Relaxed structures from a DFT study of one Mo atom on free-standing monolayer 1H-MoS2 with two neighbouring empty S columns

They can include metastable forms and reference structures, such as a clean host or a free molecule. Learned potentials proposed many of the starting structures, and made any amorphous part.

A slab (Mo28S50, net moment 2 μB), relaxed in r2SCAN+rVV10:
78
Lattice="14.2758 8.2421 0 -14.2758 8.2421 0 0 0 17" pbc="T T F"
S -2.308 15.096 6.766
S 2.238 1.308 6.938
S 0.752 4.171 6.875
S -3.973 12.345 6.943
S -0.755 12.357 6.897
S -5.552 4.112 6.996
S -2.328 4.093 6.959
S 3.968 4.087 6.979
S 7.143 4.123 6.994
S -10.496 6.909 7.016
S -7.215 6.88 7.002
S -4 6.859 6.977
S -0.804 6.891 6.954
S 2.41 6.89 6.951
S 5.601 6.876 6.992
S 8.814 6.907 7.004
S -8.811 9.63 7.016
S -5.599 9.61 6.99
S -2.397 9.612 6.951
S 0.812 9.615 6.951
S 3.995 9.635 6.974
S 7.195 9.628 7.002
S 10.474 9.633 6.998
S 2.323 12.412 6.963
S 5.52 12.385 7.001
Mo -0.517 15.556 8.215
Mo -2.338 13.262 8.444
Mo 3.852 2.281 8.55
Mo 0.73 2.367 8.45
Mo -7.163 5.043 8.549
Mo -3.954 5.023 8.525
Mo 2.382 5.047 8.487
Mo 5.558 5.037 8.542
Mo -0.784 5.054 8.5
Mo -12.156 7.824 8.542
Mo -5.593 7.78 8.542
Mo -2.397 7.79 8.515
Mo 0.802 7.791 8.504
Mo 3.992 7.798 8.526
Mo 7.202 7.795 8.549
Mo 10.479 7.806 8.519
Mo -3.975 10.531 8.519
Mo -0.787 10.517 8.498
Mo 2.378 10.538 8.518
Mo 5.571 10.544 8.545
Mo -5.509 13.288 8.529
Mo 0.705 13.326 8.49
Mo 3.888 13.304 8.54
Mo -2.218 2.283 8.562
Mo -8.828 7.8 8.553
Mo -7.178 10.535 8.555
Mo 8.802 10.526 8.55
Mo -0.513 0.826 9.887
S 0.79 4.118 10.04
S -2.021 15.142 10.001
S -5.536 4.121 10.087
S -2.326 4.09 10.082
S 3.927 4.121 10.071
S 7.155 4.138 10.094
S -10.51 6.904 10.07
S -7.206 6.881 10.098
S -3.977 6.861 10.079
S -0.793 6.884 10.059
S 2.388 6.869 10.06
S 5.585 6.88 10.088
S 8.851 6.891 10.074
S -8.818 9.625 10.097
S -5.569 9.619 10.089
S -2.378 9.62 10.067
S 0.798 9.613 10.062
S 3.97 9.629 10.086
S 7.194 9.628 10.1
S 10.493 9.599 10.114
S -3.911 12.379 10.057
S -0.774 12.376 10.055
S 2.295 12.41 10.065
S 5.512 12.384 10.092
S 1.98 1.238 10.234

A slab (Mo28S50), relaxed in r2SCAN+rVV10:
78
Lattice="14.2758 8.2421 0 -14.2758 8.2421 0 0 0 17" pbc="T T F"
S 0.703 3.972 6.824
S -5.539 4.097 6.84
S 3.981 4.074 6.792
S -2.318 4.178 6.762
S -10.426 6.832 6.81
S 2.41 6.797 6.834
S -7.165 6.864 6.822
S -3.959 6.886 6.813
S -0.76 6.852 6.833
S 5.628 6.86 6.847
S -8.749 9.618 6.788
S -5.532 9.631 6.816
S -2.34 9.616 6.82
S 0.84 9.582 6.833
S 4.009 9.584 6.842
S 5.553 12.341 6.849
S -7.077 12.379 6.835
S -3.867 12.398 6.833
S -0.69 12.373 6.825
S 2.392 12.376 6.818
S 8.889 6.91 6.889
S 7.215 9.613 6.869
S 10.434 9.614 6.869
S -2.055 15.22 6.883
S 2.142 1.24 6.971
Mo -10.346 10.493 8.305
Mo 0.483 2.204 8.435
Mo -2.333 2.411 8.372
Mo 2.377 4.928 8.36
Mo -7.138 5.033 8.386
Mo -0.781 5.018 8.394
Mo 5.582 5.012 8.379
Mo -3.96 5.057 8.364
Mo -12.056 7.62 8.391
Mo 0.83 7.746 8.382
Mo 4.006 7.742 8.391
Mo -8.782 7.792 8.356
Mo -5.555 7.794 8.367
Mo -2.358 7.785 8.376
Mo 7.23 7.778 8.415
Mo -7.133 10.528 8.368
Mo -3.922 10.54 8.375
Mo -0.742 10.509 8.385
Mo 2.413 10.507 8.385
Mo 5.588 10.509 8.409
Mo 8.796 10.539 8.427
Mo -5.46 13.291 8.396
Mo -2.25 13.295 8.392
Mo 0.832 13.306 8.381
Mo 3.95 13.272 8.399
Mo 10.492 7.82 8.473
Mo -0.369 15.643 8.502
S 0.776 3.96 9.948
S 3.955 4.026 9.892
S -5.533 4.149 9.94
S 2.408 6.775 9.922
S 5.605 6.836 9.942
S -10.413 6.901 9.933
S -7.172 6.892 9.913
S -3.966 6.885 9.924
S -0.767 6.861 9.939
S -8.792 9.612 9.886
S -5.542 9.623 9.919
S -2.346 9.612 9.936
S 0.839 9.578 9.938
S 3.992 9.579 9.949
S -7.091 12.356 9.925
S -3.873 12.365 9.933
S -0.69 12.365 9.949
S 2.364 12.384 9.947
S 5.559 12.359 9.949
Mo -1.285 0.871 10.019
S -2.373 4.152 9.951
S 8.841 6.869 9.967
S 7.196 9.61 9.968
S 10.475 9.62 10.061
S -2.14 15.088 10.082
S -13.227 8.76 10.238

A slab (Mo28S50, net moment 2 μB), relaxed in r2SCAN+rVV10:
78
Lattice="14.2758 8.2421 0 -14.2758 8.2421 0 0 0 17" pbc="T T F"
S -2.307 15.074 6.765
S 0.752 4.151 6.874
S -12.039 9.529 6.939
S -3.973 12.323 6.943
S -0.755 12.335 6.897
S -5.552 4.091 6.996
S -2.328 4.074 6.957
S 3.967 4.066 6.979
S -4.001 6.84 6.977
S -10.497 6.887 7.016
S -7.216 6.859 7.002
S -0.804 6.871 6.953
S 2.41 6.869 6.951
S 5.601 6.855 6.992
S 8.815 6.886 7.003
S -8.812 9.609 7.016
S -5.6 9.589 6.99
S -2.397 9.591 6.951
S 0.812 9.594 6.951
S 3.995 9.613 6.975
S 7.196 9.607 7.002
S 10.474 9.612 6.997
S -7.133 12.344 6.994
S 2.324 12.39 6.963
S 5.52 12.364 7.001
Mo -0.518 15.533 8.215
Mo 0.727 2.348 8.449
Mo -2.338 13.24 8.444
Mo 3.851 2.26 8.549
Mo -7.163 5.022 8.548
Mo -3.954 5.003 8.524
Mo -0.784 5.034 8.498
Mo 2.382 5.026 8.487
Mo 5.558 5.016 8.543
Mo -12.159 7.802 8.541
Mo -5.594 7.759 8.542
Mo -2.397 7.769 8.514
Mo 0.802 7.77 8.504
Mo 3.992 7.777 8.527
Mo 7.203 7.774 8.549
Mo 10.481 7.785 8.519
Mo -3.975 10.51 8.519
Mo -0.787 10.496 8.498
Mo 2.379 10.517 8.518
Mo 5.571 10.523 8.545
Mo 8.803 10.505 8.549
Mo -5.509 13.267 8.529
Mo 0.705 13.303 8.491
Mo 3.888 13.283 8.54
Mo -2.219 2.265 8.56
Mo -8.829 7.779 8.553
Mo -7.178 10.515 8.555
Mo -0.518 0.806 9.887
S 0.789 4.097 10.039
S -2.021 15.119 10.001
S -5.536 4.1 10.086
S -2.327 4.071 10.081
S 3.927 4.1 10.071
S -3.977 6.84 10.078
S 2.388 6.848 10.061
S -10.511 6.884 10.07
S -7.207 6.86 10.098
S -0.793 6.863 10.059
S 5.586 6.859 10.088
S 8.852 6.871 10.073
S -8.819 9.604 10.097
S -5.57 9.598 10.089
S -2.378 9.599 10.067
S 0.798 9.592 10.062
S 3.971 9.608 10.086
S 7.194 9.607 10.099
S 10.495 9.578 10.113
S -7.12 12.359 10.094
S -3.911 12.358 10.057
S -0.774 12.355 10.054
S 2.295 12.388 10.065
S 5.512 12.363 10.092
S 1.971 1.214 10.235

A slab (Mo28S50, net moment 2 μB), relaxed in r2SCAN+rVV10:
78
Lattice="14.2758 8.2421 0 -14.2758 8.2421 0 0 0 17" pbc="T T F"
S 1.808 1.045 6.921
S -5.532 4.126 6.949
S -2.348 4.124 6.922
S 0.697 4.104 6.885
S -10.374 6.795 6.882
S -0.81 6.917 6.944
S 12.003 6.931 6.851
S 0.807 9.631 6.949
S 7.198 9.598 6.947
S -2.366 9.677 6.946
S 5.585 12.325 6.943
S 2.397 12.389 6.921
S 3.88 4.007 6.974
S 7.132 4.118 6.956
S 2.37 6.832 6.954
S 5.563 6.83 6.956
S -7.175 6.88 6.952
S -3.976 6.898 6.95
S 8.806 6.901 6.963
S -8.867 9.6 6.973
S -5.581 9.646 6.955
S 3.985 9.593 6.95
S 10.471 9.673 6.971
S -3.897 12.419 6.963
S -0.664 12.474 6.97
Mo 14.001 8.086 7.447
Mo 3.766 2.175 8.501
Mo -2.175 2.397 8.501
Mo 0.493 2.427 8.503
Mo -7.131 5.032 8.501
Mo 2.317 4.975 8.502
Mo 5.514 4.986 8.501
Mo -3.955 5.054 8.501
Mo -0.817 5.078 8.502
Mo 8.76 5.058 8.5
Mo -11.929 7.457 8.5
Mo -8.81 7.762 8.5
Mo -5.577 7.805 8.5
Mo -2.387 7.836 8.501
Mo 0.792 7.794 8.501
Mo 3.971 7.753 8.501
Mo 7.18 7.769 8.501
Mo 10.438 7.842 8.5
Mo -7.202 10.525 8.5
Mo 2.399 10.533 8.501
Mo 5.593 10.5 8.501
Mo 8.789 10.542 8.501
Mo -3.958 10.576 8.5
Mo -0.753 10.584 8.5
Mo 3.988 13.238 8.5
Mo -2.266 13.361 8.5
Mo 0.986 13.402 8.499
Mo 14.004 8.085 9.556
S 3.88 4.006 10.029
S 7.132 4.118 10.045
S 2.37 6.832 10.049
S 5.563 6.83 10.047
S -7.175 6.88 10.048
S 8.806 6.901 10.038
S -8.867 9.6 10.028
S -5.58 9.646 10.046
S 10.472 9.673 10.03
S -3.897 12.419 10.037
S -0.664 12.475 10.03
S 1.812 1.046 10.081
S -5.532 4.126 10.053
S -2.348 4.124 10.08
S 0.697 4.104 10.12
S -10.374 6.795 10.117
S -3.976 6.898 10.051
S -0.81 6.917 10.059
S 12.004 6.931 10.149
S 0.807 9.632 10.053
S 3.985 9.593 10.052
S 7.198 9.598 10.055
S -2.366 9.678 10.054
S 5.584 12.326 10.058
S 2.396 12.39 10.079

A slab (Mo28S50, net moment 2 μB), relaxed in r2SCAN+rVV10:
78
Lattice="14.2758 8.2421 0 -14.2758 8.2421 0 0 0 17" pbc="T T F"
S 0.699 3.982 6.825
S -5.545 4.106 6.84
S 3.976 4.083 6.793
S -2.323 4.187 6.761
S -10.431 6.841 6.811
S 2.405 6.806 6.834
S -7.17 6.873 6.822
S -3.964 6.895 6.813
S -0.766 6.861 6.834
S 5.623 6.869 6.848
S -8.754 9.627 6.788
S -5.538 9.64 6.816
S -2.345 9.626 6.82
S 0.835 9.591 6.834
S 4.004 9.593 6.843
S -7.082 12.388 6.836
S -3.872 12.407 6.834
S -0.695 12.382 6.825
S 2.387 12.384 6.819
S 5.547 12.35 6.85
S 8.884 6.919 6.889
S 7.209 9.622 6.869
S 10.428 9.623 6.868
S -2.061 15.229 6.882
S 2.137 1.25 6.972
Mo -10.351 10.502 8.305
Mo 0.479 2.215 8.436
Mo -2.339 2.42 8.371
Mo 2.371 4.937 8.361
Mo -7.143 5.042 8.386
Mo -0.787 5.027 8.394
Mo 5.577 5.021 8.38
Mo -3.965 5.066 8.364
Mo -12.061 7.63 8.391
Mo -8.788 7.801 8.357
Mo -5.561 7.803 8.367
Mo -2.363 7.793 8.377
Mo 0.825 7.755 8.383
Mo 4.001 7.75 8.392
Mo 7.225 7.787 8.416
Mo -7.138 10.537 8.369
Mo -3.928 10.549 8.376
Mo -0.747 10.518 8.386
Mo 2.408 10.516 8.385
Mo 5.583 10.518 8.409
Mo 8.791 10.548 8.427
Mo -5.465 13.3 8.396
Mo -2.255 13.304 8.392
Mo 0.827 13.315 8.382
Mo 3.945 13.281 8.4
Mo 10.486 7.828 8.473
Mo -0.375 15.651 8.501
S 0.771 3.97 9.949
S 3.95 4.035 9.893
S -5.538 4.158 9.94
S 2.403 6.784 9.923
S 5.6 6.845 9.943
S -10.419 6.91 9.933
S -7.177 6.9 9.914
S -3.972 6.893 9.924
S -0.772 6.87 9.939
S -8.797 9.621 9.886
S -5.547 9.632 9.919
S -2.351 9.621 9.936
S 0.834 9.587 9.938
S 3.987 9.588 9.95
S -7.096 12.365 9.926
S -3.878 12.374 9.934
S -0.695 12.374 9.949
S 2.359 12.393 9.947
S 5.554 12.368 9.949
Mo -1.29 0.88 10.018
S -2.379 4.161 9.951
S 8.836 6.878 9.968
S 7.191 9.619 9.968
S 10.471 9.629 10.061
S -2.145 15.097 10.082
S -13.233 8.768 10.239

A slab (Mo28S50, net moment 2 μB), relaxed in r2SCAN+rVV10:
78
Lattice="14.2758 8.2421 0 -14.2758 8.2421 0 0 0 17" pbc="T T F"
S 2.259 1.448 6.762
S 4 4.134 6.844
S -10.485 6.878 6.818
S -8.742 9.648 6.821
S -5.533 4.128 6.89
S -2.316 4.054 6.895
S 0.766 4.115 6.852
S 7.191 4.151 6.889
S -7.176 6.884 6.857
S -3.955 6.858 6.889
S -0.78 6.86 6.913
S 2.403 6.865 6.909
S 5.603 6.883 6.905
S 8.834 6.917 6.92
S -5.53 9.634 6.878
S -2.347 9.611 6.904
S 0.825 9.591 6.93
S 3.99 9.604 6.916
S 7.19 9.63 6.903
S 10.452 9.648 6.906
S 2.375 12.325 6.897
S -3.881 12.405 6.904
S -0.735 12.358 6.872
S 5.537 12.367 6.885
S -2.153 15.231 6.912
Mo 0.324 15.095 7.064
Mo 3.926 2.301 8.347
Mo -12.13 7.984 8.291
Mo 0.724 2.262 8.361
Mo -3.948 5.024 8.444
Mo 2.392 5.001 8.422
Mo 5.584 5.037 8.44
Mo -7.151 5.057 8.42
Mo -8.819 7.816 8.367
Mo -5.568 7.79 8.422
Mo -7.138 10.542 8.418
Mo -3.934 10.549 8.443
Mo -5.481 13.31 8.448
Mo 3.915 13.278 8.427
Mo -2.231 2.232 8.455
Mo -0.769 5.011 8.455
Mo -2.373 7.776 8.459
Mo 0.811 7.761 8.473
Mo 4.002 7.772 8.467
Mo 7.203 7.8 8.459
Mo 10.443 7.836 8.487
Mo -0.767 10.518 8.473
Mo 2.411 10.506 8.493
Mo 5.581 10.538 8.455
Mo 8.781 10.551 8.454
Mo 0.828 13.173 8.472
Mo -2.263 13.311 8.457
Mo 13.499 8.234 8.721
S -7.22 6.913 9.945
S -10.534 6.984 9.871
S -8.812 9.615 9.917
S 0.815 3.993 9.968
S -5.553 4.148 9.988
S -2.326 4.051 9.994
S 3.954 4.063 9.952
S -0.788 6.842 10.018
S 2.408 6.818 10.007
S -3.986 6.862 9.994
S 5.604 6.859 10.007
S 8.809 6.902 10.01
S -5.556 9.622 9.976
S -2.374 9.61 10.016
S 0.814 9.591 10.034
S 4.016 9.6 10.03
S 7.19 9.636 10.01
S 10.433 9.655 10.017
S -7.096 12.366 9.983
S -3.893 12.393 9.991
S 5.542 12.404 9.98
S -0.752 12.374 10.059
S 2.431 12.373 10.082
S -2.24 15.175 10.098
S 0.897 0.581 10.238

A slab (Mo28S50, net moment 2 μB), relaxed in r2SCAN+rVV10:
78
Lattice="14.2758 8.2421 0 -14.2758 8.2421 0 0 0 17" pbc="T T F"
S 0.72 4.021 6.811
S -2.347 4.108 6.818
S 3.97 4.081 6.787
S -5.542 4.161 6.834
S -10.47 6.848 6.824
S 2.377 6.83 6.822
S -7.169 6.913 6.834
S -3.955 6.904 6.843
S 5.589 6.86 6.816
S 8.818 6.919 6.833
S -8.741 9.635 6.791
S 0.793 9.621 6.841
S 3.998 9.596 6.813
S 7.173 9.632 6.82
S -5.505 9.668 6.848
S 10.385 9.682 6.825
S -7.078 12.39 6.835
S 2.473 12.37 6.763
S 5.568 12.382 6.834
S -0.796 6.862 6.85
S 12.168 7.077 6.883
S -2.328 9.666 6.87
S -3.831 12.467 6.889
S -0.718 12.454 6.869
S -12.113 9.459 6.97
Mo -10.346 10.503 8.304
Mo 0.589 2.215 8.39
Mo -2.321 2.291 8.382
Mo -0.791 5.009 8.4
Mo 2.373 4.965 8.356
Mo 5.566 5.025 8.368
Mo -7.138 5.071 8.383
Mo -3.954 5.061 8.385
Mo 8.796 5.092 8.396
Mo -12.11 7.542 8.434
Mo -8.805 7.819 8.36
Mo -5.553 7.823 8.392
Mo -2.366 7.809 8.409
Mo 0.805 7.769 8.387
Mo 3.987 7.759 8.367
Mo 7.182 7.8 8.375
Mo 10.404 7.871 8.392
Mo 2.414 10.509 8.365
Mo 5.577 10.532 8.377
Mo -7.129 10.553 8.379
Mo -3.91 10.597 8.416
Mo -0.736 10.573 8.428
Mo 8.745 10.57 8.385
Mo 0.935 13.241 8.372
Mo 3.969 13.281 8.394
Mo 13.377 8.326 8.502
Mo -2.243 13.401 8.473
S 0.785 3.997 9.933
S 3.943 4.046 9.886
S -2.354 4.08 9.947
S 7.17 4.147 9.925
S -5.547 4.162 9.938
S 2.398 6.81 9.914
S -10.444 6.918 9.947
S -7.19 6.923 9.922
S -3.969 6.891 9.95
S -0.777 6.858 9.95
S 5.578 6.856 9.919
S 8.787 6.93 9.933
S -8.796 9.637 9.892
S 0.842 9.6 9.941
S 3.994 9.589 9.925
S 7.166 9.629 9.936
S -5.538 9.661 9.943
S 10.378 9.686 9.949
S 5.573 12.372 9.939
S -2.34 9.651 9.969
S 2.424 12.336 9.952
S -3.891 12.446 9.967
Mo 0.126 14.919 10.021
S 12.012 7.069 10.083
S -0.692 12.487 10.062
S 0.987 0.631 10.237

A slab (Mo27S50), relaxed in r2SCAN+rVV10:
77
Lattice="14.2758 8.2421 0 -14.2758 8.2421 0 0 0 17" pbc="T T F"
S 0.684 4.031 6.887
S 3.908 4.03 6.905
S -5.546 4.134 6.899
S -2.376 4.139 6.882
S 7.165 4.138 6.915
S -10.443 6.82 6.885
S 2.375 6.81 6.909
S 5.594 6.838 6.909
S -7.191 6.894 6.908
S -3.986 6.912 6.899
S -0.81 6.9 6.896
S 8.872 6.923 6.928
S -8.833 9.613 6.904
S 0.807 9.615 6.898
S 3.993 9.576 6.899
S 7.201 9.603 6.898
S -5.558 9.668 6.907
S -2.36 9.678 6.897
S 10.477 9.668 6.889
S 5.57 12.333 6.896
S 2.396 12.357 6.881
S -3.845 12.465 6.927
S -0.665 12.481 6.889
S 12.267 7.083 6.959
S 1.887 1.091 7.103
Mo 3.81 2.201 8.413
Mo -2.239 2.389 8.449
Mo -7.145 5.04 8.45
Mo 8.788 10.543 8.449
Mo -0.752 10.582 8.448
Mo 0.948 13.351 8.448
Mo 0.363 2.339 8.515
Mo 2.329 4.952 8.452
Mo 5.542 5.001 8.457
Mo -3.979 5.071 8.452
Mo -0.827 5.068 8.459
Mo 8.802 5.082 8.458
Mo -12.07 7.388 8.513
Mo 3.985 7.742 8.453
Mo -8.824 7.784 8.45
Mo -5.579 7.823 8.452
Mo -2.388 7.835 8.454
Mo 0.792 7.778 8.45
Mo 7.214 7.782 8.455
Mo 10.523 7.873 8.464
Mo 13.865 8.005 8.548
Mo -7.174 10.542 8.456
Mo 2.402 10.503 8.452
Mo 5.591 10.5 8.453
Mo -3.93 10.599 8.455
Mo 3.974 13.235 8.458
Mo -2.197 13.419 8.463
S 3.9 4.01 9.97
S -5.549 4.133 10.002
S -2.375 4.136 10.027
S 7.164 4.136 9.997
S 2.376 6.81 9.995
S 5.59 6.839 10
S -7.191 6.896 9.994
S -3.988 6.911 10.005
S -0.811 6.907 10.011
S 8.866 6.921 9.992
S 12.241 7.067 10.026
S -8.854 9.615 9.969
S 0.804 9.613 10.002
S 3.991 9.577 10.005
S 7.203 9.605 10.007
S -5.559 9.664 9.999
S -2.357 9.679 10.007
S 10.473 9.678 9.998
S 5.575 12.33 10.01
S 2.393 12.361 10.026
S -3.849 12.46 9.991
S -0.658 12.474 9.998
S 1.191 0.687 10.119
S 0.694 4.062 10.069
S -10.412 6.813 10.067
